Relaxed crystal structures

SrMo8O24 (Pm-3), relaxed in r2SCAN:
{"group": "Pm-3", "cell": {"a": 7.59}, "sites": [["Sr", "1a", 0, 0, 0], ["Mo", "8i", 0.2529, 0.2529, 0.2529], ["O", "12j", 0, 0.2632, 0.2306], ["O", "12k", 0.5, 0.2346, 0.2683]]}

SrMo8O12 (P4/mnc), relaxed in r2SCAN:
{"group": "P4/mnc", "cell": {"a": 9.554, "c": 5.733}, "sites": [["Sr", "2a", 0, 0, 0], ["Mo", "8g", 0.6013, 0.1013, 0.25], ["Mo", "8h", 0.1441, 0.6385, 0], ["O", "8h", 0.2914, 0.7954, 0], ["O", "16i", 0.0467, 0.7599, 0.2445]]}

KMo4O6 (P4/mbm), no spin, relaxed in r2SCAN:
{"group": "P4/mbm", "cell": {"a": 9.59, "c": 2.906}, "sites": [["K", "2b", 0, 0, 0.5], ["Mo", "4g", 0.6007, 0.1007, 0], ["Mo", "4h", 0.1403, 0.6403, 0.5], ["O", "4h", 0.2939, 0.7939, 0.5], ["O", "8i", 0.0482, 0.7569, 0]]}

Mo4O5 (I41/amd), relaxed in r2SCAN:
{"group": "I4_1/amd", "origin": 2, "cell": {"a": 5.849, "c": 24.758}, "sites": [["Mo", "16h", 0, 0.9791, 0.2485], ["Mo", "16h", 0, 0.0159, 0.0752], ["O", "8d", 0, 0, 0.5], ["O", "16h", 0, -0.0005, 0.3292], ["O", "16h", 0, -0.0192, 0.1638]]}

NaMo4O6 (P4/mbm), no spin, relaxed in r2SCAN:
{"group": "P4/mbm", "cell": {"a": 9.493, "c": 2.881}, "sites": [["Na", "2a", 0, 0, 0], ["Mo", "4g", 0.1418, 0.6418, 0], ["Mo", "4h", 0.3985, 0.8985, 0.5], ["O", "4g", 0.2936, 0.7936, 0], ["O", "8j", 0.0468, 0.7619, 0.5]]}

MoO2 (P21/c), relaxed in r2SCANh:
{"group": "P2_1/c", "cell": {"a": 5.602, "b": 4.861, "c": 5.625, "beta": 120.96}, "sites": [["Mo", "4e", 0.231, 0.9898, 0.0176], ["O", "4e", 0.1103, 0.2162, 0.2339], ["O", "4e", 0.3902, 0.6978, 0.2993]]}

MoO (Pm-3m), relaxed in r2SCAN:
{"group": "Pm-3m", "cell": {"a": 4.119}, "sites": [["Mo", "3c", 0, 0.5, 0.5], ["O", "3d", 0.5, 0, 0]]}

Mo2O3 (P21/m), relaxed in r2SCAN:
{"group": "P2_1/m", "cell": {"a": 5.139, "b": 2.823, "c": 7.565, "beta": 100.95}, "sites": [["Mo", "2e", 0.2989, 0.25, 0.0218], ["Mo", "2e", 0.1217, 0.25, 0.6196], ["O", "2e", 0.4889, 0.25, 0.8073], ["O", "2e", 0.9622, 0.25, 0.1609], ["O", "2e", 0.728, 0.25, 0.5197]]}
